Relaxed structures from a DFT study of a neutral In atom on Si's site in Cl-covered Si(001)-2×1

They can include metastable forms and reference structures, such as a clean host or a free molecule. Learned potentials proposed many of the starting structures, and made any amorphous part.

A slab (Cl16H32InSi223, net moment 1 μB), relaxed in r2SCAN+rVV10 with the first 64 atoms held:
272
Lattice="15.3748 0 0 0 15.3748 0 0 0 32.5" pbc="T T F"
H 1.133 1.922 6
H 2.711 1.922 6
H 4.977 1.922 6
H 6.554 1.922 6
H 8.82 1.922 6
H 10.398 1.922 6
H 12.664 1.922 6
H 14.242 1.922 6
H 1.133 5.766 6
H 2.711 5.766 6
H 4.977 5.766 6
H 6.554 5.766 6
H 8.82 5.766 6
H 10.398 5.766 6
H 12.664 5.766 6
H 14.242 5.766 6
H 1.133 9.609 6
H 2.711 9.609 6
H 4.977 9.609 6
H 6.554 9.609 6
H 8.82 9.609 6
H 10.398 9.609 6
H 12.664 9.609 6
H 14.242 9.609 6
H 1.133 13.453 6
H 2.711 13.453 6
H 4.977 13.453 6
H 6.554 13.453 6
H 8.82 13.453 6
H 10.398 13.453 6
H 12.664 13.453 6
H 14.242 13.453 6
Si 0 1.922 6.968
Si 3.844 1.922 6.968
Si 7.687 1.922 6.968
Si 11.531 1.922 6.968
Si 0 5.766 6.968
Si 3.844 5.766 6.968
Si 7.687 5.766 6.968
Si 11.531 5.766 6.968
Si 0 9.609 6.968
Si 3.844 9.609 6.968
Si 7.687 9.609 6.968
Si 11.531 9.609 6.968
Si 0 13.453 6.968
Si 3.844 13.453 6.968
Si 7.687 13.453 6.968
Si 11.531 13.453 6.968
Si 0 0 8.327
Si 3.844 0 8.327
Si 7.687 0 8.327
Si 11.531 0 8.327
Si 0 3.844 8.327
Si 3.844 3.844 8.327
Si 7.687 3.844 8.327
Si 11.531 3.844 8.327
Si 0 7.687 8.327
Si 3.844 7.687 8.327
Si 7.687 7.687 8.327
Si 11.531 7.687 8.327
Si 0 11.531 8.327
Si 3.844 11.531 8.327
Si 7.687 11.531 8.327
Si 11.531 11.531 8.327
Si 1.922 0 9.682
Si 5.766 0 9.687
Si 9.609 0 9.681
Si 13.453 0 9.687
Si 1.922 3.843 9.682
Si 5.766 3.844 9.687
Si 9.609 3.844 9.681
Si 13.453 3.844 9.687
Si 1.922 7.687 9.682
Si 5.766 7.687 9.687
Si 9.609 7.687 9.681
Si 13.453 7.687 9.687
Si 1.922 11.531 9.682
Si 5.766 11.531 9.687
Si 9.609 11.531 9.681
Si 13.453 11.531 9.687
Si 1.922 1.922 11.038
Si 5.766 1.922 11.048
Si 9.609 1.922 11.037
Si 13.453 1.922 11.047
Si 1.922 5.765 11.038
Si 5.766 5.765 11.048
Si 9.609 5.766 11.037
Si 13.453 5.766 11.048
Si 1.922 9.609 11.038
Si 5.766 9.609 11.048
Si 9.609 9.609 11.037
Si 13.453 9.609 11.048
Si 1.922 13.453 11.038
Si 5.766 13.453 11.048
Si 9.609 13.453 11.037
Si 13.452 13.453 11.047
Si 0.005 1.922 12.401
Si 3.839 1.922 12.401
Si 7.694 1.922 12.402
Si 11.525 1.923 12.401
Si 0.006 5.765 12.401
Si 3.838 5.766 12.401
Si 7.694 5.765 12.402
Si 11.525 5.766 12.401
Si 0.005 9.609 12.401
Si 3.838 9.61 12.401
Si 7.694 9.609 12.402
Si 11.525 9.61 12.401
Si 0.005 13.452 12.401
Si 3.838 13.453 12.401
Si 7.694 13.452 12.402
Si 11.525 13.453 12.401
Si 0.006 0 13.759
Si 3.837 0 13.76
Si 7.699 0 13.761
Si 11.522 0 13.758
Si 0.008 3.844 13.76
Si 3.834 3.844 13.761
Si 7.698 3.843 13.761
Si 11.522 3.844 13.76
Si 0.008 7.687 13.76
Si 3.834 7.688 13.76
Si 7.698 7.687 13.761
Si 11.522 7.688 13.76
Si 0.008 11.53 13.761
Si 3.834 11.532 13.76
Si 7.698 11.531 13.761
Si 11.522 11.531 13.76
Si 1.921 0 15.133
Si 5.769 0 15.101
Si 9.612 0 15.139
Si 13.45 0 15.1
Si 1.921 3.844 15.139
Si 5.766 3.844 15.099
Si 9.611 3.845 15.141
Si 13.452 3.845 15.1
Si 1.921 7.688 15.138
Si 5.766 7.687 15.099
Si 9.61 7.688 15.14
Si 13.452 7.688 15.1
Si 1.921 11.531 15.138
Si 5.766 11.531 15.099
Si 9.61 11.53 15.141
Si 13.451 11.53 15.101
Si 5.766 9.609 16.45
Si 1.919 1.919 16.501
Si 5.769 1.923 16.452
Si 9.613 1.922 16.507
Si 13.451 1.923 16.451
Si 1.919 5.766 16.505
Si 5.766 5.766 16.45
Si 9.612 5.767 16.51
Si 13.451 5.767 16.452
Si 1.919 9.609 16.505
Si 9.612 9.609 16.509
Si 13.451 9.608 16.452
Si 1.92 13.456 16.501
Si 5.769 13.451 16.452
Si 9.613 13.453 16.507
Si 13.451 13.452 16.451
Si 3.871 1.919 17.83
Si 7.664 1.924 17.839
Si 11.561 1.926 17.843
Si 15.344 1.92 17.835
Si 3.872 5.766 17.834
Si 7.658 5.767 17.837
Si 11.562 5.769 17.844
Si 15.343 5.767 17.838
Si 3.872 9.609 17.834
Si 7.658 9.609 17.836
Si 11.561 9.606 17.844
Si 15.343 9.61 17.837
Si 11.561 13.45 17.843
Si 3.871 13.457 17.83
Si 7.664 13.452 17.838
Si 15.345 13.457 17.834
Si 3.886 0 19.194
Si 7.646 0 19.198
Si 11.579 0 19.197
Si 15.329 0.001 19.197
Si 3.88 3.84 19.187
Si 7.654 3.848 19.201
Si 11.576 3.848 19.206
Si 15.33 3.841 19.192
Si 3.883 7.688 19.195
Si 7.644 7.688 19.199
Si 11.573 7.687 19.21
Si 15.326 7.688 19.197
Si 3.881 11.535 19.186
Si 7.655 11.528 19.2
Si 11.578 11.526 19.205
Si 15.331 11.536 19.191
Si 1.921 0.001 20.462
Si 9.613 0 20.462
Si 1.918 3.844 20.46
Si 9.615 3.863 20.482
Si 1.917 7.688 20.463
Si 9.603 7.686 20.475
Si 1.919 11.532 20.46
Si 9.615 11.512 20.482
Si 5.765 0.001 20.64
Si 13.454 0.001 20.65
Si 5.762 3.833 20.622
Si 13.461 3.844 20.646
Si 5.763 7.688 20.637
Si 5.763 11.544 20.621
Si 13.462 11.533 20.645
Si 13.456 7.689 20.654
Si 1.921 1.923 21.789
Si 9.614 1.926 21.79
Si 1.913 5.765 21.789
Si 9.598 5.785 21.836
Si 1.915 9.611 21.79
Si 9.604 9.587 21.834
Si 9.615 13.449 21.79
Si 1.922 13.453 21.789
Si 5.762 1.924 22.035
Si 13.453 1.924 22.042
Si 5.755 5.75 22.015
Si 13.46 5.761 22.042
Si 5.756 9.626 22.016
Si 13.462 9.618 22.041
Si 5.762 13.452 22.035
Si 13.454 13.453 22.041
Si 0.098 1.924 23.281
Si 3.746 1.924 23.279
Si 7.783 1.918 23.266
Si 11.435 1.929 23.287
Si 7.738 5.737 23.269
Si 0.099 5.772 23.296
Si 3.75 5.755 23.258
Si 11.455 5.792 23.3
Si 0.101 9.604 23.296
Si 3.75 9.621 23.259
Si 7.744 9.649 23.263
Si 11.46 9.589 23.298
Si 0.099 13.452 23.281
Si 3.746 13.453 23.279
Si 7.784 13.459 23.265
Si 11.436 13.45 23.287
Si 0.715 0.001 24.494
Si 3.132 0.001 24.493
Si 8.406 0.001 24.497
Si 10.821 0.002 24.499
Si 0.716 3.844 24.498
Si 3.133 3.847 24.494
Si 8.406 3.838 24.499
Si 10.823 3.861 24.497
Si 0.765 7.688 24.509
Si 3.175 7.688 24.463
Si 0.717 11.532 24.498
Si 3.133 11.53 24.495
Si 8.409 11.541 24.502
Si 10.825 11.52 24.497
Si 11.044 7.693 24.628
In 8.449 7.685 24.937
Cl 12.222 7.69 26.321
Cl 0.01 0 26.427
Cl 3.839 0.001 26.425
Cl 7.686 0 26.422
Cl 11.524 0.001 26.432
Cl 0.003 3.839 26.429
Cl 7.701 3.82 26.427
Cl 3.848 3.853 26.422
Cl 11.503 3.855 26.439
Cl 3.928 7.688 26.371
Cl 0.004 11.537 26.429
Cl 3.848 11.524 26.423
Cl 11.507 11.522 26.439
Cl 7.7 11.56 26.428
Cl 0.252 7.688 26.499
Cl 7.53 7.703 27.091

A slab (Cl16H32InSi223, net moment 1 μB), relaxed in r2SCAN+rVV10 with the first 64 atoms held:
272
Lattice="15.3748 0 0 0 15.3748 0 0 0 32.5" pbc="T T F"
H 1.133 1.922 6
H 2.711 1.922 6
H 4.977 1.922 6
H 6.554 1.922 6
H 8.82 1.922 6
H 10.398 1.922 6
H 12.664 1.922 6
H 14.242 1.922 6
H 1.133 5.766 6
H 2.711 5.766 6
H 4.977 5.766 6
H 6.554 5.766 6
H 8.82 5.766 6
H 10.398 5.766 6
H 12.664 5.766 6
H 14.242 5.766 6
H 1.133 9.609 6
H 2.711 9.609 6
H 4.977 9.609 6
H 6.554 9.609 6
H 8.82 9.609 6
H 10.398 9.609 6
H 12.664 9.609 6
H 14.242 9.609 6
H 1.133 13.453 6
H 2.711 13.453 6
H 4.977 13.453 6
H 6.554 13.453 6
H 8.82 13.453 6
H 10.398 13.453 6
H 12.664 13.453 6
H 14.242 13.453 6
Si 0 1.922 6.968
Si 3.844 1.922 6.968
Si 7.687 1.922 6.968
Si 11.531 1.922 6.968
Si 0 5.766 6.968
Si 3.844 5.766 6.968
Si 7.687 5.766 6.968
Si 11.531 5.766 6.968
Si 0 9.609 6.968
Si 3.844 9.609 6.968
Si 7.687 9.609 6.968
Si 11.531 9.609 6.968
Si 0 13.453 6.968
Si 3.844 13.453 6.968
Si 7.687 13.453 6.968
Si 11.531 13.453 6.968
Si 0 0 8.327
Si 3.844 0 8.327
Si 7.687 0 8.327
Si 11.531 0 8.327
Si 0 3.844 8.327
Si 3.844 3.844 8.327
Si 7.687 3.844 8.327
Si 11.531 3.844 8.327
Si 0 7.687 8.327
Si 3.844 7.687 8.327
Si 7.687 7.687 8.327
Si 11.531 7.687 8.327
Si 0 11.531 8.327
Si 3.844 11.531 8.327
Si 7.687 11.531 8.327
Si 11.531 11.531 8.327
Si 1.922 0 9.681
Si 5.766 0 9.687
Si 9.609 0 9.681
Si 13.453 0.001 9.687
Si 1.922 3.843 9.682
Si 5.766 3.844 9.687
Si 9.609 3.844 9.681
Si 13.453 3.844 9.687
Si 1.922 7.688 9.682
Si 5.766 7.687 9.687
Si 9.609 7.687 9.681
Si 13.453 7.688 9.687
Si 1.922 11.531 9.681
Si 5.766 11.531 9.687
Si 9.609 11.531 9.681
Si 13.453 11.531 9.687
Si 1.923 1.921 11.038
Si 5.766 1.922 11.048
Si 9.609 1.922 11.038
Si 13.453 1.922 11.049
Si 1.923 5.766 11.037
Si 5.766 5.765 11.048
Si 9.609 5.766 11.037
Si 13.452 5.766 11.048
Si 1.923 9.61 11.038
Si 5.766 9.609 11.048
Si 9.609 9.609 11.037
Si 13.453 9.61 11.048
Si 1.924 13.453 11.036
Si 5.766 13.453 11.048
Si 9.608 13.453 11.036
Si 13.451 13.453 11.046
Si 0.006 1.921 12.402
Si 3.839 1.922 12.403
Si 7.694 1.922 12.403
Si 11.524 1.922 12.402
Si 0.006 5.765 12.399
Si 3.838 5.766 12.402
Si 7.694 5.765 12.402
Si 11.524 5.766 12.401
Si 0.007 9.61 12.402
Si 3.839 9.61 12.403
Si 7.694 9.609 12.403
Si 11.524 9.61 12.402
Si 0.006 13.453 12.394
Si 3.839 13.453 12.402
Si 7.694 13.453 12.402
Si 11.522 13.453 12.399
Si 3.837 0 13.762
Si 7.698 -0.001 13.762
Si 11.519 -0.001 13.759
Si 0.009 3.844 13.759
Si 3.835 3.844 13.762
Si 7.697 3.844 13.762
Si 11.52 3.844 13.76
Si 0.009 7.687 13.759
Si 3.835 7.688 13.761
Si 7.697 7.687 13.762
Si 11.52 7.688 13.76
Si 0.01 11.536 13.756
Si 3.837 11.532 13.762
Si 7.698 11.531 13.762
Si 11.519 11.533 13.759
Si 0.01 15.369 13.756
Si 5.768 0 15.104
Si 9.608 0.001 15.142
Si 1.921 3.844 15.138
Si 5.766 3.845 15.101
Si 9.609 3.845 15.142
Si 13.452 3.845 15.097
Si 1.921 7.688 15.138
Si 5.766 7.687 15.101
Si 9.609 7.687 15.142
Si 13.452 7.687 15.097
Si 1.922 11.536 15.136
Si 5.769 11.531 15.104
Si 9.608 11.531 15.142
Si 13.452 11.536 15.094
Si 1.922 15.371 15.136
Si 13.453 15.37 15.093
Si 13.453 1.916 16.438
Si 13.449 5.766 16.449
Si 13.452 9.614 16.44
Si 1.915 1.917 16.499
Si 5.768 1.923 16.453
Si 9.609 1.923 16.51
Si 1.92 5.766 16.507
Si 5.766 5.766 16.454
Si 9.61 5.766 16.512
Si 1.915 9.615 16.498
Si 5.768 9.608 16.454
Si 9.609 9.608 16.51
Si 1.931 13.453 16.511
Si 5.772 13.453 16.458
Si 9.611 13.453 16.511
Si 13.452 13.453 16.451
Si 3.865 1.916 17.826
Si 7.659 1.93 17.845
Si 11.569 1.92 17.828
Si 15.339 1.92 17.83
Si 3.871 5.767 17.837
Si 7.658 5.766 17.844
Si 11.561 5.766 17.843
Si 15.341 5.767 17.835
Si 3.864 9.617 17.826
Si 7.659 9.601 17.846
Si 11.567 9.61 17.831
Si 15.339 9.613 17.83
Si 7.663 13.453 17.848
Si 11.561 13.452 17.843
Si 15.349 13.453 17.832
Si 3.884 13.453 17.851
Si 3.897 0.008 19.204
Si 7.651 0.007 19.204
Si 11.581 0.005 19.196
Si 15.337 -0.001 19.19
Si 3.874 3.832 19.183
Si 11.578 3.834 19.192
Si 15.318 3.84 19.189
Si 7.646 3.85 19.213
Si 3.873 7.701 19.183
Si 7.645 7.681 19.214
Si 11.574 7.695 19.196
Si 15.317 7.693 19.189
Si 3.897 11.524 19.205
Si 7.651 11.525 19.205
Si 11.579 11.525 19.198
Si 15.336 11.534 19.19
Si 1.926 0.002 20.463
Si 9.618 0.014 20.47
Si 1.905 3.841 20.452
Si 9.625 3.856 20.468
Si 1.904 7.692 20.452
Si 9.62 7.67 20.475
Si 1.925 11.531 20.463
Si 9.617 11.513 20.474
Si 5.742 3.845 20.628
Si 13.449 3.85 20.65
Si 5.741 7.693 20.628
Si 13.448 7.685 20.65
Si 13.462 11.534 20.638
Si 13.463 15.373 20.638
Si 5.779 0.016 20.657
Si 5.779 11.518 20.659
Si 1.923 1.925 21.788
Si 9.624 1.941 21.807
Si 1.839 5.767 21.77
Si 9.63 5.757 21.805
Si 1.922 9.608 21.789
Si 9.62 9.586 21.813
Si 1.929 13.454 21.789
Si 9.627 13.452 21.777
Si 13.472 1.918 22.028
Si 5.623 5.768 21.985
Si 13.469 9.616 22.03
Si 5.765 13.455 22.035
Si 13.464 13.454 22.034
Si 5.78 1.945 22.06
Si 13.44 5.768 22.06
Si 5.782 9.59 22.064
Si 3.654 5.768 23.22
Si 7.794 13.457 23.246
Si 0.103 1.923 23.284
Si 3.749 1.926 23.277
Si 7.809 1.935 23.311
Si 11.467 1.916 23.278
Si 0.066 5.767 23.302
Si 11.432 5.769 23.29
Si 0.101 9.61 23.285
Si 3.749 9.608 23.276
Si 7.809 9.601 23.322
Si 11.464 9.616 23.281
Si 0.105 13.454 23.278
Si 3.752 13.454 23.284
Si 11.447 13.454 23.276
In 7.649 5.779 23.475
Si 0.718 0 24.494
Si 3.135 0.005 24.494
Si 10.837 0 24.497
Si 0.716 3.843 24.505
Si 10.931 3.826 24.544
Si 3.127 3.853 24.472
Si 0.715 7.691 24.506
Si 3.126 7.682 24.472
Si 10.917 7.71 24.549
Si 0.718 11.533 24.495
Si 3.134 11.529 24.494
Si 10.833 11.535 24.498
Si 8.421 11.56 24.495
Si 8.425 15.357 24.493
Si 8.55 3.691 24.742
Si 8.534 7.842 24.765
Cl 3.841 0.011 26.428
Cl 11.792 3.835 26.414
Cl 3.906 3.879 26.379
Cl 3.908 7.655 26.379
Cl 11.789 7.69 26.413
Cl 0.009 11.538 26.428
Cl 3.841 11.522 26.428
Cl 11.528 11.534 26.436
Cl 7.693 11.627 26.416
Cl 7.696 15.302 26.414
Cl 0.009 15.371 26.427
Cl 11.531 15.373 26.434
Cl 0.068 3.833 26.459
Cl 0.068 7.699 26.46
Cl 7.995 3.499 26.711
Cl 8.012 8.077 26.739

A slab (Cl16H32InSi223, net moment 1 μB), relaxed in r2SCAN+rVV10 with the first 64 atoms held:
272
Lattice="15.3748 0 0 0 15.3748 0 0 0 32.5" pbc="T T F"
H 1.133 1.922 6
H 2.711 1.922 6
H 4.977 1.922 6
H 6.554 1.922 6
H 8.82 1.922 6
H 10.398 1.922 6
H 12.664 1.922 6
H 14.242 1.922 6
H 1.133 5.766 6
H 2.711 5.766 6
H 4.977 5.766 6
H 6.554 5.766 6
H 8.82 5.766 6
H 10.398 5.766 6
H 12.664 5.766 6
H 14.242 5.766 6
H 1.133 9.609 6
H 2.711 9.609 6
H 4.977 9.609 6
H 6.554 9.609 6
H 8.82 9.609 6
H 10.398 9.609 6
H 12.664 9.609 6
H 14.242 9.609 6
H 1.133 13.453 6
H 2.711 13.453 6
H 4.977 13.453 6
H 6.554 13.453 6
H 8.82 13.453 6
H 10.398 13.453 6
H 12.664 13.453 6
H 14.242 13.453 6
Si 0 1.922 6.968
Si 3.844 1.922 6.968
Si 7.687 1.922 6.968
Si 11.531 1.922 6.968
Si 0 5.766 6.968
Si 3.844 5.766 6.968
Si 7.687 5.766 6.968
Si 11.531 5.766 6.968
Si 0 9.609 6.968
Si 3.844 9.609 6.968
Si 7.687 9.609 6.968
Si 11.531 9.609 6.968
Si 0 13.453 6.968
Si 3.844 13.453 6.968
Si 7.687 13.453 6.968
Si 11.531 13.453 6.968
Si 0 0 8.327
Si 3.844 0 8.327
Si 7.687 0 8.327
Si 11.531 0 8.327
Si 0 3.844 8.327
Si 3.844 3.844 8.327
Si 7.687 3.844 8.327
Si 11.531 3.844 8.327
Si 0 7.687 8.327
Si 3.844 7.687 8.327
Si 7.687 7.687 8.327
Si 11.531 7.687 8.327
Si 0 11.531 8.327
Si 3.844 11.531 8.327
Si 7.687 11.531 8.327
Si 11.531 11.531 8.327
Si 1.922 0 9.682
Si 5.766 0 9.687
Si 9.609 0 9.682
Si 13.453 0.002 9.685
Si 1.922 3.843 9.682
Si 5.766 3.844 9.687
Si 9.609 3.844 9.682
Si 13.453 3.844 9.687
Si 1.922 7.688 9.682
Si 5.766 7.687 9.687
Si 9.609 7.688 9.682
Si 13.453 7.688 9.687
Si 1.922 11.531 9.682
Si 5.766 11.531 9.687
Si 9.609 11.531 9.682
Si 13.453 11.529 9.685
Si 1.922 1.921 11.039
Si 5.766 1.922 11.048
Si 9.609 1.921 11.039
Si 13.453 1.922 11.048
Si 1.922 5.766 11.038
Si 5.766 5.766 11.048
Si 9.61 5.766 11.038
Si 13.453 5.766 11.046
Si 1.922 9.61 11.039
Si 5.766 9.609 11.048
Si 9.609 9.61 11.039
Si 13.453 9.609 11.048
Si 1.922 13.453 11.038
Si 5.766 13.453 11.047
Si 9.609 13.453 11.038
Si 13.453 13.453 11.04
Si 0.006 1.921 12.402
Si 3.838 1.922 12.402
Si 7.693 1.921 12.402
Si 11.526 1.922 12.402
Si 0.005 5.765 12.4
Si 3.838 5.766 12.402
Si 7.693 5.765 12.402
Si 11.526 5.766 12.4
Si 0.005 9.609 12.402
Si 3.838 9.61 12.402
Si 7.693 9.609 12.402
Si 11.525 9.61 12.402
Si 0.002 13.453 12.396
Si 3.839 13.453 12.401
Si 7.692 13.453 12.401
Si 11.529 13.453 12.396
Si 3.835 0 13.762
Si 7.696 -0.001 13.762
Si 0.007 3.844 13.76
Si 3.834 3.844 13.761
Si 7.698 3.843 13.761
Si 11.524 3.845 13.76
Si 0.007 7.686 13.76
Si 3.834 7.688 13.761
Si 7.697 7.687 13.761
Si 11.524 7.687 13.76
Si 0.004 11.535 13.757
Si 3.835 11.532 13.762
Si 7.696 11.532 13.762
Si 11.526 11.535 13.758
Si 0.005 15.371 13.758
Si 11.527 15.371 13.757
Si 5.766 -0.001 15.105
Si 13.453 0.001 15.104
Si 1.92 3.845 15.138
Si 5.766 3.844 15.1
Si 9.612 3.843 15.137
Si 13.453 3.845 15.103
Si 1.919 7.688 15.137
Si 5.765 7.687 15.1
Si 9.612 7.686 15.138
Si 13.453 7.686 15.103
Si 1.917 11.539 15.132
Si 5.765 11.532 15.105
Si 9.613 11.538 15.133
Si 13.453 11.53 15.104
Si 1.918 15.368 15.133
Si 9.614 15.367 15.132
Si 1.91 1.915 16.494
Si 5.766 1.925 16.457
Si 9.622 1.913 16.493
Si 13.453 1.925 16.456
Si 1.919 5.766 16.507
Si 5.766 5.766 16.454
Si 9.612 5.765 16.507
Si 13.453 5.766 16.458
Si 1.909 9.618 16.493
Si 5.765 9.606 16.457
Si 9.621 9.616 16.494
Si 13.452 9.606 16.456
Si 1.926 13.454 16.511
Si 5.766 13.453 16.465
Si 9.605 13.452 16.511
Si 13.453 13.453 16.453
Si 3.855 1.913 17.821
Si 7.678 1.909 17.819
Si 11.56 1.925 17.842
Si 15.347 1.927 17.843
Si 3.87 5.767 17.836
Si 7.661 5.764 17.836
Si 11.56 5.765 17.845
Si 15.346 5.766 17.845
Si 3.853 9.622 17.819
Si 7.676 9.618 17.821
Si 11.559 9.604 17.843
Si 15.345 9.606 17.842
Si 11.557 13.452 17.837
Si 15.349 13.454 17.837
Si 3.875 13.455 17.854
Si 7.657 13.451 17.854
Si 3.887 0.011 19.213
Si 7.645 0.008 19.212
Si 11.571 -0.001 19.195
Si 15.335 0.001 19.195
Si 3.865 3.831 19.184
Si 7.668 3.826 19.181
Si 11.57 3.846 19.209
Si 15.337 3.848 19.21
Si 3.863 7.705 19.181
Si 7.667 7.7 19.184
Si 11.569 7.683 19.21
Si 15.336 7.686 19.209
Si 3.886 11.523 19.212
Si 7.644 11.52 19.213
Si 11.571 11.531 19.195
Si 15.335 11.533 19.195
Si 1.918 0.01 20.476
Si 9.613 0.005 20.475
Si 5.768 3.751 20.542
Si 1.921 3.86 20.495
Si 9.612 3.855 20.493
Si 1.919 7.677 20.493
Si 9.61 7.672 20.494
Si 5.763 7.781 20.543
Si 1.918 11.526 20.475
Si 9.613 11.521 20.476
Si 13.453 3.845 20.65
Si 13.453 7.686 20.65
Si 13.453 11.54 20.632
Si 13.453 15.366 20.632
Si 5.766 0.009 20.664
Si 5.765 11.522 20.664
Si 1.915 1.931 21.81
Si 9.618 1.927 21.81
Si 1.913 9.604 21.81
Si 9.616 9.6 21.81
Si 1.921 13.455 21.791
Si 9.61 13.451 21.791
Si 1.89 5.769 21.855
Si 9.641 5.762 21.855
Si 13.454 1.906 22.019
Si 13.453 5.766 22.048
Si 13.452 9.625 22.019
Si 13.453 13.453 22.034
Si 5.767 1.941 22.079
Si 5.764 9.59 22.079
Si 5.766 13.453 22.052
In 5.766 5.765 22.186
Si 0.072 1.913 23.282
Si 7.805 1.949 23.313
Si 11.461 1.91 23.282
Si 3.729 1.954 23.313
Si 0.054 5.767 23.314
Si 11.477 5.764 23.314
Si 0.07 9.621 23.282
Si 3.726 9.582 23.313
Si 7.802 9.577 23.313
Si 11.459 9.618 23.282
Si 0.094 13.454 23.279
Si 3.743 13.455 23.282
Si 7.788 13.451 23.282
Si 11.437 13.452 23.278
Si 3.6 5.771 23.45
Si 7.931 5.76 23.45
Si 3.125 0.005 24.497
Si 8.407 0 24.497
Si 0.62 3.822 24.536
Si 10.915 3.818 24.537
Si 0.617 7.713 24.537
Si 10.911 7.709 24.536
Si 0.706 11.536 24.496
Si 3.124 11.531 24.497
Si 8.406 11.526 24.497
Si 10.824 11.533 24.496
Si 0.707 15.373 24.496
Si 10.825 15.37 24.496
Si 3.019 3.82 24.594
Si 8.518 3.814 24.596
Si 3.013 7.717 24.596
Si 8.513 7.711 24.593
Cl 0.002 11.541 26.43
Cl 7.701 11.547 26.43
Cl 11.527 11.538 26.43
Cl 3.828 11.551 26.431
Cl 0.004 15.368 26.43
Cl 3.83 15.358 26.431
Cl 7.703 15.355 26.431
Cl 11.529 15.365 26.43
Cl 3.718 3.776 26.529
Cl 7.818 3.771 26.531
Cl 11.661 3.815 26.453
Cl 15.252 3.819 26.454
Cl 11.654 7.712 26.454
Cl 15.245 7.716 26.453
Cl 3.713 7.76 26.531
Cl 7.813 7.755 26.528
